Relaxed point defects in KGaTe2 (I4/mcm)

Each is one defect in a periodic cell, named by the atoms that it adds and removes. Nearby atoms may have rearranged, and its site needn't be the most stable one. Unless it was free, the lattice is the bulk crystal's, which may come from another functional.

Te in place of one Ga atom (Ga11K12Te25, charge +1), relaxed in r2SCAN+rVV10:
48
Lattice="4.2586 4.2586 10.4215 -4.2586 -4.2586 10.4215 8.5171 -8.5171 0" pbc="T T T"
K 4.261 -4.243 1.741
K 0.024 0.005 1.742
Te 2.844 -1.419 3.445
Te 5.685 -7.097 3.461
K 4.198 -4.315 5.223
K -0.061 -0.075 5.225
Ga 8.519 -4.262 5.408
Te 5.691 -9.958 6.9
Te 2.821 -7.077 6.901
Te 1.406 -2.861 6.92
Te 5.684 -1.437 6.862
Te 2.833 1.436 6.865
Te 7.091 -5.708 7.081
Ga 4.258 -8.515 8.549
Ga 0.002 -4.258 8.671
K 4.22 -4.168 8.656
K 0.097 -0.044 8.656
Ga 4.254 -0.007 8.652
Ga 8.523 -4.257 8.774
Te 5.758 -7.009 10.146
Te 2.781 -10.004 10.192
Te 1.424 -5.699 10.408
Te -1.427 -2.82 10.405
Te 2.849 -1.412 10.404
Te 5.668 1.402 10.393
Te 9.957 -5.694 10.472
Te 7.081 -2.823 10.468
Te 4.283 -8.509 12.148
Ga -0.009 -4.266 12.127
Ga 4.26 0 12.137
K 4.243 -4.269 12.159
Ga 8.513 -4.262 12.172
K -0.011 -0.011 12.161
Te 1.413 -2.85 13.848
Te 7.083 -5.685 13.888
Te 5.677 -1.426 13.863
Te 2.837 1.421 13.863
Te 2.772 -7.009 14.247
Te 5.76 -10.031 14.262
Ga 0.003 -4.256 15.58
Ga 8.515 -4.259 15.601
K 4.308 -4.18 15.648
Ga 4.252 -0.007 15.596
K 0.069 0.052 15.646
Te 2.846 -1.402 17.356
Te 5.686 -7.073 17.492
K 4.171 -4.224 19.079
K 0.028 -0.086 19.081

Te in place of one Ga atom (Ga11K12Te25, charge +2, atomic moments summing to 0.6 μB), relaxed in r2SCAN+rVV10:
48
Lattice="4.2586 4.2586 10.4215 -4.2586 -4.2586 10.4215 8.5171 -8.5171 0" pbc="T T T"
K 4.295 -4.243 1.748
K 8.53 -8.417 1.764
Te 2.831 -1.434 3.408
Te 5.653 -7.08 3.47
K 8.362 -8.65 5.21
K 4.154 -4.324 5.205
Ga 8.53 -4.264 5.46
Te 2.651 1.611 6.522
Te 5.661 -1.429 6.807
Te 5.659 -9.952 6.911
Te 2.781 -7.061 6.864
Te 1.39 -2.859 6.897
Te 7.047 -5.687 7.143
Ga 4.258 -8.446 8.511
Ga -0.007 -4.262 8.65
K 4.158 -4.221 8.629
K 0.177 -0.031 8.623
Ga 8.5 -4.214 8.797
Ga 4.75 -0.517 9.047
Te 5.848 -6.972 10.035
Te 2.851 -9.905 10.259
Te 1.424 -5.703 10.376
Te -1.431 -2.825 10.386
Te 5.691 1.416 10.447
Te 9.929 -5.649 10.49
Te 7.045 -2.764 10.46
Te 2.837 -1.465 10.473
Te 4.324 -8.377 12.096
Ga -0.007 -4.277 12.096
K 4.239 -4.336 12.14
K 8.427 -8.526 12.16
Ga 8.481 -4.239 12.194
Ga 4.241 0.014 12.206
Te 1.423 -2.862 13.814
Te 7.051 -5.681 13.878
Te 5.659 -1.439 13.868
Te 2.81 1.441 13.856
Te 2.784 -7.112 14.223
Te 5.852 -10.119 14.483
Ga -0.054 -4.217 15.526
Ga 8.491 -4.259 15.603
K 4.281 -4.198 15.621
Ga 4.226 -0.011 15.591
K 0.132 0.123 15.621
Te 2.827 -1.414 17.346
Te 5.697 -7.057 17.533
K 4.237 -4.187 19.068
K -0.004 -0.122 19.068

K in place of one Te atom (Ga12K13Te23, charge +1), relaxed in r2SCAN+rVV10:
48
Lattice="4.2586 4.2586 10.4215 -4.2586 -4.2586 10.4215 8.5171 -8.5171 0" pbc="T T T"
K 4.214 -4.288 1.722
K -0.031 -0.039 1.721
Te 2.844 -1.412 3.457
Te 5.626 -7.158 3.578
K 8.518 -8.497 5.165
K 4.28 -4.249 5.161
Ga 4.23 -0.029 5.221
Ga 4.246 -8.525 5.405
Te 7.096 -5.669 6.875
Te 1.403 -2.864 6.857
Te 5.691 -1.43 6.93
Te 2.84 1.443 6.927
Te 5.639 -9.91 7.199
Te 2.881 -7.13 7.209
Ga 8.524 -4.249 8.601
K 4.101 -4.07 8.57
K 0.192 -0.151 8.563
Ga 0.019 -4.237 8.662
Ga 4.289 0.031 8.654
Ga 4.131 -8.657 9.092
Te 2.479 -10.286 10.434
K 6.366 -6.408 10.404
Te 9.819 -5.78 10.416
Te 1.444 -5.656 10.414
Te 6.985 -2.961 10.415
Te -1.388 -2.796 10.412
Te 2.886 -1.365 10.421
Te 5.692 1.431 10.405
Ga 4.143 -8.645 11.75
Ga 8.511 -4.261 12.23
Ga 0.009 -4.246 12.163
Ga 4.295 0.042 12.171
K 4.107 -4.077 12.26
K 0.179 -0.147 12.265
Te 5.642 -9.911 13.645
Te 2.879 -7.124 13.635
Te 5.69 -1.428 13.895
Te 2.836 1.445 13.9
Te 7.087 -5.675 13.968
Te 1.4 -2.864 13.951
Ga 4.247 -8.523 15.433
Ga 4.221 -0.036 15.605
K 8.527 -8.501 15.668
K 4.273 -4.238 15.671
Te 5.634 -7.148 17.244
Te 2.844 -1.41 17.385
K 8.472 -8.553 19.114
K 4.219 -4.303 19.112

K in place of one Te atom (Ga12K13Te23, charge +3), relaxed in r2SCAN+rVV10:
48
Lattice="4.2586 4.2586 10.4215 -4.2586 -4.2586 10.4215 8.5171 -8.5171 0" pbc="T T T"
K 4.141 -4.154 1.709
K 0.102 -0.122 1.705
Te 5.749 -7.03 3.38
Te 2.902 -1.346 3.453
Ga 0.029 -4.225 5.198
K 4.307 -4.133 5.17
K 0.118 0.038 5.173
Ga 4.363 -8.416 5.255
Te 7.205 -5.564 6.907
Te 1.463 -2.806 6.897
Te 5.746 -1.365 6.924
Te 2.894 1.492 6.923
Te 5.72 -9.908 7.001
Te 2.888 -7.056 7.012
Ga 3.366 -9.423 7.995
K 4.209 -3.994 8.605
K 0.247 -0.044 8.598
Ga 0.075 -4.18 8.672
Ga 8.537 -4.24 8.748
Ga 4.323 0.068 8.657
K 5.116 -7.609 10.325
Te 2.608 -10.167 10.417
Te 9.885 -5.748 10.424
Te 1.512 -5.623 10.416
Te 7.034 -2.881 10.42
Te -1.36 -2.73 10.412
Te 2.921 -1.319 10.427
Te 5.726 1.457 10.413
Ga 8.526 -4.247 12.097
Ga 0.063 -4.19 12.159
K 4.22 -4.02 12.234
K 0.218 -0.04 12.242
Ga 4.328 0.074 12.181
Ga 3.391 -9.402 12.807
Te 5.716 -9.919 13.844
Te 2.884 -7.059 13.823
Te 7.202 -5.564 13.949
Te 1.461 -2.81 13.921
Te 5.743 -1.366 13.911
Te 2.889 1.492 13.91
Ga 4.345 -8.43 15.576
Ga 0.038 -4.22 15.635
K 4.3 -4.125 15.668
K 0.131 0.036 15.665
Te 5.747 -7.04 17.44
Te 2.902 -1.344 17.396
K 4.142 -4.16 19.128
K 0.095 -0.121 19.133

K in place of one Te atom (Ga12K13Te23, charge -1), relaxed in r2SCAN+rVV10:
48
Lattice="4.2586 4.2586 10.4215 -4.2586 -4.2586 10.4215 8.5171 -8.5171 0" pbc="T T T"
K 8.48 -8.426 1.719
K 4.351 -4.296 1.719
Te 5.65 -7.129 3.475
Te 2.832 -1.434 3.452
K 8.448 -8.544 5.173
K 4.246 -4.311 5.167
Ga 8.481 -4.297 5.155
Ga 4.206 -0.054 5.246
Te 5.665 -10.043 6.821
Te 2.742 -7.082 6.812
Te 1.385 -2.88 6.869
Te 7.046 -5.719 7.007
Te 5.661 -1.44 6.976
Te 2.815 1.409 6.965
K 4.087 -4.209 8.552
Ga 8.532 -4.241 8.633
K 0.034 -0.165 8.554
Ga 0.01 -4.257 8.674
Ga 4.264 0.018 8.69
Ga 4.475 -8.295 8.815
Te 2.837 -9.935 10.423
K 6.478 -6.279 10.416
Te 1.446 -5.678 10.42
Te 9.896 -5.743 10.413
Te 7.033 -2.875 10.415
Te -1.408 -2.817 10.418
Te 2.833 -1.405 10.424
Te 5.693 1.438 10.41
Ga 4.498 -8.316 12.009
Ga 4.275 0.023 12.146
Ga 0.002 -4.263 12.164
Ga 8.528 -4.247 12.191
K 4.094 -4.205 12.278
K 0.026 -0.16 12.279
Te 7.047 -5.718 13.83
Te 5.662 -1.444 13.862
Te 2.813 1.406 13.867
Te 5.672 -10.058 14.022
Te 2.754 -7.091 14.001
Te 1.383 -2.881 13.957
Ga 4.202 -0.058 15.588
K 8.463 -8.544 15.662
K 4.23 -4.311 15.663
Ga 8.486 -4.286 15.671
Te 5.649 -7.13 17.337
Te 2.831 -1.427 17.394
K 8.473 -8.416 19.114
K 4.362 -4.301 19.111

K in place of one Te atom (Ga12K13Te23, charge +2, atomic moments summing to 0.6 μB), relaxed in r2SCAN+rVV10:
48
Lattice="4.2586 4.2586 10.4215 -4.2586 -4.2586 10.4215 8.5171 -8.5171 0" pbc="T T T"
K 4.188 -4.171 1.711
K 0.086 -0.078 1.709
Te 5.752 -7.031 3.452
Te 2.903 -1.348 3.454
Ga 4.33 -8.447 5.226
Ga 0.03 -4.226 5.196
K 4.312 -4.165 5.181
K 0.082 0.046 5.187
Te 1.465 -2.803 6.897
Te 5.745 -1.364 6.931
Te 2.898 1.489 6.931
Te 5.715 -9.928 6.961
Te 2.871 -7.05 6.97
Te 7.161 -5.598 6.994
Ga 3.337 -9.441 7.956
K 4.23 -4.015 8.606
K 0.226 -0.026 8.599
Ga 0.08 -4.18 8.673
Ga 8.567 -4.204 8.726
Ga 4.33 0.072 8.662
K 5.102 -7.632 10.324
Te 2.674 -10.1 10.414
Te 9.917 -5.712 10.421
Te 1.519 -5.62 10.417
Te 7.067 -2.844 10.42
Te -1.348 -2.73 10.415
Te 2.921 -1.32 10.426
Te 5.738 1.469 10.41
Ga 8.558 -4.212 12.113
Ga 0.07 -4.19 12.159
K 4.238 -4.041 12.234
K 0.2 -0.022 12.24
Ga 4.334 0.08 12.173
Ga 3.357 -9.425 12.847
Te 5.7 -9.941 13.887
Te 2.859 -7.069 13.872
Te 7.168 -5.59 13.868
Te 1.465 -2.806 13.922
Te 5.741 -1.364 13.901
Te 2.893 1.488 13.901
Ga 4.308 -8.469 15.617
Ga 0.038 -4.221 15.637
K 4.312 -4.152 15.658
K 0.101 0.046 15.652
Te 5.749 -7.04 17.36
Te 2.905 -1.347 17.396
K 4.195 -4.177 19.124
K 0.079 -0.073 19.125

Ga in place of one Te atom (Ga13K12Te23, charge +1), relaxed in r2SCAN+rVV10:
48
Lattice="4.2586 4.2586 10.4215 -4.2586 -4.2586 10.4215 8.5171 -8.5171 0" pbc="T T T"
K 4.266 -4.271 1.734
K 0.044 0.028 1.729
Te 5.659 -7.123 3.408
Te 2.904 -1.392 3.451
K 8.507 -8.505 5.191
Ga 0.015 -4.26 5.194
K 4.225 -4.305 5.208
Ga 8.455 -4.295 5.359
Te 2.705 -7.092 6.71
Te 5.659 -9.925 6.843
Te 1.459 -2.823 6.899
Te 2.856 1.448 6.936
Te 5.688 -1.407 6.974
Te 7.045 -5.743 7.062
Ga 4.182 -8.43 8.353
K 4.241 -4.16 8.615
K 0.066 -0.035 8.642
Ga 0.126 -4.251 8.66
Ga 8.501 -4.283 8.723
Ga 4.278 0.039 8.688
Te 2.99 -9.768 10.427
Ga 4.654 -7.249 10.421
Te 1.579 -5.74 10.42
Te 9.941 -5.717 10.421
Te -1.302 -2.861 10.42
Te 7.05 -2.855 10.421
Te 2.864 -1.367 10.429
Te 5.703 1.45 10.413
Ga 8.494 -4.289 12.119
Ga 0.117 -4.261 12.18
K 4.246 -4.164 12.229
K 0.059 -0.032 12.201
Ga 4.288 0.046 12.154
Ga 4.199 -8.421 12.495
Te 7.046 -5.739 13.797
Te 1.457 -2.825 13.928
Te 5.689 -1.408 13.871
Te 2.858 1.446 13.905
Te 5.66 -9.93 14.008
Te 2.705 -7.093 14.131
Ga 8.465 -4.286 15.486
Ga 0.022 -4.252 15.65
K 4.216 -4.299 15.635
K 8.518 -8.509 15.652
Te 5.66 -7.127 17.421
Te 2.905 -1.392 17.407
K 4.273 -4.279 19.108
K 0.034 0.033 19.112

Ga in place of one Te atom (Ga13K12Te23, charge +3), relaxed in r2SCAN+rVV10:
48
Lattice="4.2586 4.2586 10.4215 -4.2586 -4.2586 10.4215 8.5171 -8.5171 0" pbc="T T T"
K 4.193 -4.224 1.777
K 0.098 -0.068 1.758
Te 5.769 -7.053 3.545
Te 2.912 -1.37 3.505
Ga 4.482 -8.537 5.24
Ga 0.05 -4.246 5.189
K 4.302 -4.216 5.203
K 0.112 0.052 5.194
Te 7.243 -5.543 6.934
Te 1.478 -2.818 6.911
Te 5.757 -1.386 6.922
Te 2.881 1.457 6.943
Te 5.758 -10.05 7.016
Te 2.957 -7.151 7.151
Ga 3.392 -9.658 7.984
Ga 0.057 -4.205 8.603
K 4.337 -3.976 8.644
K 0.102 0.034 8.681
Ga 4.315 0.023 8.684
Ga 8.564 -4.24 8.825
Ga 3.77 -7.18 9.904
Te 1.465 -5.664 10.419
Te -1.321 -2.836 10.413
Te 2.894 -1.361 10.436
Te 5.736 1.41 10.439
Te 2.693 -10.073 10.502
Te 9.952 -5.684 10.514
Te 7.112 -2.845 10.509
Ga 4.146 -8.546 12.126
K 4.311 -4.143 12.213
K 0.147 0.038 12.199
Ga 4.319 0.023 12.187
Ga 0.028 -4.17 12.255
Ga 8.564 -4.227 12.26
Te 5.76 -9.823 13.728
Te 2.862 -7.021 13.832
Te 1.493 -2.802 13.916
Te 5.746 -1.416 13.916
Te 2.903 1.462 13.91
Te 7.159 -5.615 14.027
Ga 4.299 -8.496 15.483
K 0.101 -0.012 15.643
Ga 0.068 -4.206 15.656
K 4.304 -4.18 15.663
Te 5.721 -7.089 17.438
Te 2.926 -1.408 17.368
K 4.139 -4.237 19.145
K 0.111 -0.207 19.149

Ga in place of one Te atom (Ga13K12Te23, charge +2, atomic moments summing to 0.6 μB), relaxed in r2SCAN+rVV10:
48
Lattice="4.2586 4.2586 10.4215 -4.2586 -4.2586 10.4215 8.5171 -8.5171 0" pbc="T T T"
K 4.21 -4.271 1.743
K 0.064 -0.05 1.735
Te 5.703 -7.112 3.419
Te 2.907 -1.389 3.469
K 4.262 -4.278 5.202
Ga 0.03 -4.249 5.188
K 0.024 0.021 5.192
Ga 8.514 -4.258 5.326
Te 2.757 -7.062 6.772
Te 5.696 -9.92 6.887
Te 1.47 -2.814 6.898
Te 5.716 -1.413 6.949
Te 2.871 1.445 6.938
Te 7.089 -5.7 7.014
Ga 4.053 -8.634 8.367
Ga 0.103 -4.23 8.617
K 4.278 -4.097 8.608
Ga 8.536 -4.263 8.712
K 0.089 -0.006 8.654
Ga 4.295 0.023 8.683
Te 2.865 -9.898 10.431
Ga 4.144 -7.114 10.418
Te 1.553 -5.735 10.421
Te 9.956 -5.705 10.422
Te -1.288 -2.877 10.421
Te 7.076 -2.856 10.42
Te 2.875 -1.371 10.43
Te 5.72 1.429 10.413
Ga 8.522 -4.276 12.129
Ga 0.098 -4.236 12.224
K 4.282 -4.103 12.236
K 0.079 -0.003 12.19
Ga 4.303 0.033 12.159
Ga 4.068 -8.624 12.478
Te 7.081 -5.702 13.842
Te 1.469 -2.814 13.934
Te 5.714 -1.413 13.896
Te 2.869 1.445 13.905
Te 5.695 -9.93 13.96
Te 2.757 -7.063 14.07
Ga 8.518 -4.253 15.518
K 4.252 -4.269 15.642
Ga 0.038 -4.244 15.656
K 0.037 0.014 15.651
Te 5.705 -7.105 17.407
Te 2.906 -1.391 17.385
K 4.218 -4.277 19.1
K 0.054 -0.043 19.108

Ga in place of one Te atom (Ga13K12Te23, charge -2, atomic moments summing to 0.4 μB), loosely relaxed in r2SCAN+rVV10:
48
Lattice="4.2586 4.2586 10.4215 -4.2586 -4.2586 10.4215 8.5171 -8.5171 0" pbc="T T T"
K 8.471 -8.445 1.73
K 4.349 -4.292 1.729
Te 5.642 -7.142 3.463
Te 2.83 -1.426 3.472
K 8.459 -8.511 5.213
K 4.27 -4.309 5.207
Ga 8.47 -4.305 5.166
Ga 4.24 -0.019 5.223
Te 5.68 -10.017 6.877
Te 2.77 -7.074 6.87
Te 1.391 -2.867 6.924
Te 7.063 -5.702 6.99
Te 5.672 -1.437 6.957
Te 2.818 1.407 6.957
K 8.444 -8.525 8.667
Ga -0.01 -4.263 8.69
K 4.252 -4.319 8.666
Ga 8.495 -4.273 8.684
Ga 4.253 -0.008 8.684
Ga 4.447 -8.329 8.839
Te 2.839 -9.935 10.419
Ga 5.892 -6.877 10.393
Te 1.428 -5.689 10.417
Te 9.943 -5.688 10.417
Te -1.442 -2.836 10.418
Te 7.1 -2.809 10.416
Te 2.827 -1.415 10.425
Te 5.68 1.409 10.411
Ga 4.462 -8.323 11.981
Ga -0.017 -4.273 12.145
Ga 8.488 -4.279 12.148
K 8.426 -8.511 12.163
K 4.267 -4.327 12.165
Ga 4.261 -0.002 12.153
Te 7.068 -5.697 13.865
Te 1.395 -2.871 13.897
Te 5.672 -1.438 13.879
Te 2.821 1.412 13.874
Te 5.676 -10.015 13.955
Te 2.778 -7.084 13.952
K 8.468 -8.522 15.62
K 4.251 -4.305 15.625
Ga 4.233 -0.024 15.609
Ga 8.484 -4.289 15.669
Te 5.641 -7.147 17.353
Te 2.833 -1.425 17.375
K 8.465 -8.437 19.103
K 4.357 -4.296 19.1

Ga in place of one K atom (Ga13K11Te24, charge +2), loosely relaxed in r2SCAN+rVV10:
48
Lattice="4.2586 4.2586 10.4215 -4.2586 -4.2586 10.4215 8.5171 -8.5171 0" pbc="T T T"
K 4.31 -4.128 1.702
Te 5.744 -7.282 3.275
Te 2.887 -1.388 3.498
K 0.133 -0.007 5.103
K 4.374 -4.156 5.231
Ga 0.338 -4.452 5.428
Te 2.95 -7.061 6.834
Te 5.711 -9.985 6.92
Te 7.182 -5.66 6.971
Te 1.525 -2.803 6.988
Te 5.734 -1.383 7.013
Te 2.847 1.426 6.996
Ga 8.378 -3.965 8.534
K -0.028 -0.084 8.638
Ga 4.294 -8.508 8.652
K 4.269 -4.286 8.689
Ga 0.023 -4.184 8.744
Ga 4.284 0.03 8.721
Te 2.849 -9.87 10.389
Te 5.705 -7.106 10.405
Te 9.784 -5.73 10.381
Te 1.45 -5.645 10.417
Te -1.439 -2.828 10.443
Te 7.002 -2.693 10.382
Te 2.851 -1.429 10.425
Te 5.642 1.485 10.478
Ga 8.138 -4.281 12.064
Ga 4.33 -0.079 12.092
Ga 4.28 -8.529 12.15
K 4.174 -4.281 12.162
Ga -0.005 -4.234 12.169
K -0.065 -0.109 12.168
Ga 10.966 -5.183 12.578
Te 5.664 -9.987 13.87
Te 2.864 -7.101 13.903
Te 7.025 -5.721 13.907
Te 1.429 -2.828 13.918
Te 5.766 -1.444 13.874
Te 2.855 1.245 13.937
Ga 4.334 -8.516 15.593
Ga 8.53 -4.38 15.63
K 4.211 -4.236 15.638
Ga 0.028 -4.249 15.669
K -0.045 -0.092 15.73
Te 5.729 -7.028 17.344
Te 2.87 -1.353 17.393
K 4.327 -4.117 19.088
K 8.504 -8.47 19.352

One K vacancy (Ga32K31Te64, charge -1), relaxed in r2SCAN+rVV10:
127
Lattice="-17.0343 0 0 0 -17.0343 0 -8.5171 -8.5171 13.8953" pbc="T T T"
Te -14.157 -15.588 0.025
Te -1.44 -14.158 0.024
Te -11.352 -9.931 -0.001
Te -2.842 -9.933 0.003
Te -14.191 -7.101 0.001
Te -15.595 -2.874 0.021
Te -2.874 -1.444 0.029
Ga -12.769 -17.029 1.739
K -8.515 -17.032 1.732
Ga -4.268 -17.035 1.74
Ga -17.031 -12.769 1.737
K -12.766 -12.764 1.736
Ga -8.51 -12.772 1.73
K -4.268 -12.77 1.737
K -17.032 -8.514 1.74
Ga -12.772 -8.512 1.741
K -8.513 -8.515 1.737
Ga -4.262 -8.518 1.741
Ga -17.034 -4.268 1.733
K -12.774 -4.264 1.737
Ga -8.518 -4.262 1.734
K -4.274 -4.273 1.738
Te -14.159 -18.471 3.45
Te -18.476 -2.877 3.444
Te -5.699 -18.45 3.481
Te -11.334 -15.619 3.484
Te -2.878 -15.596 3.456
Te -15.591 -14.158 3.451
Te -7.097 -14.189 3.472
Te -9.93 -11.354 3.474
Te -18.45 -11.342 3.481
Te -14.181 -9.934 3.479
Te -5.68 -9.939 3.477
Te -11.351 -7.099 3.483
Te -2.851 -7.106 3.485
Te -15.619 -5.692 3.481
Te -7.103 -5.68 3.479
Te -9.938 -2.846 3.47
K -17.039 -17.036 4.795
Ga -12.76 -17.071 5.19
K -8.522 -17.037 5.209
Ga -4.273 -17.004 5.194
Ga -16.995 -12.76 5.191
K -12.771 -12.778 5.211
Ga -8.511 -12.774 5.213
K -4.249 -12.776 5.207
K -17.038 -8.521 5.216
Ga -12.768 -8.522 5.222
K -8.521 -8.52 5.248
Ga -4.267 -8.522 5.223
Ga -17.073 -4.268 5.188
K -12.782 -4.256 5.207
Ga -8.527 -4.259 5.215
K -4.258 -4.253 5.213
Te -15.636 -19.872 6.908
Te -19.877 -18.436 6.914
Te -14.193 -15.634 6.907
Te -18.428 -14.192 6.911
Te -9.93 -14.191 6.947
Te -14.189 -7.097 6.95
Te -7.103 -19.878 6.952
Te -11.342 -18.459 6.959
Te -5.693 -15.608 6.959
Te -7.106 -11.354 6.962
Te -15.601 -11.347 6.963
Te -19.88 -9.939 6.955
Te -11.349 -9.931 6.965
Te -5.686 -7.106 6.964
Te -18.464 -5.685 6.956
Te -9.929 -5.681 6.963
K -17.031 -17.032 8.559
K -21.297 -21.294 8.686
Ga -17.024 -21.289 8.663
K -12.779 -21.293 8.683
Ga -8.509 -21.296 8.703
Ga -21.291 -17.037 8.671
Ga -12.778 -17.024 8.669
K -8.515 -17.032 8.685
K -21.294 -12.776 8.685
Ga -17.039 -12.779 8.668
K -12.776 -12.78 8.685
Ga -8.522 -12.776 8.7
Ga -21.302 -8.526 8.703
K -17.03 -8.514 8.684
Ga -12.772 -8.508 8.7
K -8.512 -8.513 8.811
Te -15.612 -22.703 10.415
Te -18.451 -19.869 10.399
Te -9.946 -19.862 10.412
Te -22.707 -18.451 10.417
Te -14.191 -18.451 10.404
Te -19.877 -15.617 10.413
Te -11.361 -15.619 10.422
Te -15.618 -14.198 10.406
Te -7.089 -14.208 10.413
Te -18.456 -11.363 10.416
Te -14.201 -9.948 10.406
Te -19.869 -7.087 10.409
Te -7.115 -22.705 10.464
Te -9.918 -11.361 10.456
Te -22.715 -9.913 10.462
Te -11.359 -7.123 10.461
Ga -17.033 -21.28 12.143
K -17.036 -17.036 12.12
Ga -17.037 -12.783 12.149
K -21.29 -21.287 12.157
K -12.774 -21.299 12.163
Ga -8.554 -21.276 12.181
Ga -21.292 -17.032 12.156
Ga -12.777 -17.044 12.155
K -8.522 -17.037 12.161
K -21.291 -12.771 12.163
K -12.773 -12.776 12.158
Ga -8.484 -12.787 12.176
Ga -12.788 -8.558 12.181
Ga -21.279 -8.48 12.181
K -17.039 -8.52 12.155
K -8.519 -8.516 12.587
Te -14.212 -24.137 13.888
Te -18.444 -22.698 13.882
Te -24.136 -19.85 13.891
Te -15.614 -19.866 13.887
Te -14.199 -15.621 13.892
Te -18.453 -14.2 13.889
Te -9.93 -14.219 13.884
Te -15.622 -11.367 13.888
Te -19.856 -9.929 13.89
